Relaxed crystal structures

V3WIr4 (Cmmm), relaxed in r2SCAN:
{"group": "Cmmm", "cell": {"a": 7.397, "b": 7.776, "c": 3.893}, "sites": [["V", "2a", 0, 0, 0], ["V", "4j", 0, 0.2637, 0.5], ["W", "2b", 0.5, 0, 0], ["Ir", "4e", 0.25, 0.25, 0], ["Ir", "4h", 0.2355, 0, 0.5]]}

Y3Ir7B2 (R-3m), relaxed in r2SCAN:
{"group": "R-3m", "cell": {"a": 5.386, "c": 22.487}, "sites": [["Y", "3a", 0, 0, 0], ["Y", "6c", 0, 0, 0.1436], ["Ir", "3b", 0, 0, 0.5], ["Ir", "18h", 0.1665, 0.8335, 0.4026], ["B", "6c", 0, 0, 0.3352]]}

Ir9In5B4 (P-62m), relaxed in r2SCAN:
{"group": "P-62m", "cell": {"a": 5.596, "c": 10.321}, "sites": [["Ir", "3f", 0.4786, 0, 0], ["Ir", "6i", 0.4766, 0, 0.2754], ["In", "1a", 0, 0, 0], ["In", "2d", "1/3", "2/3", 0.5], ["In", "2e", 0, 0, 0.3446], ["B", "4h", "1/3", "2/3", 0.1467]]}

Ca2Ir6B (Fm-3m), relaxed in r2SCAN:
{"group": "Fm-3m", "cell": {"a": 8.162}, "sites": [["Ca", "8c", 0.25, 0.25, 0.25], ["Ir", "24e", 0.2607, 0, 0], ["B", "4a", 0, 0, 0]]}

YIr3 (Pm-3m), relaxed in r2SCAN:
{"group": "Pm-3m", "cell": {"a": 4.031}, "sites": [["Y", "1a", 0, 0, 0], ["Ir", "3c", 0, 0.5, 0.5]]}

CaIr3 (Pm-3m), relaxed in r2SCAN:
{"group": "Pm-3m", "cell": {"a": 3.994}, "sites": [["Ca", "1a", 0, 0, 0], ["Ir", "3c", 0, 0.5, 0.5]]}
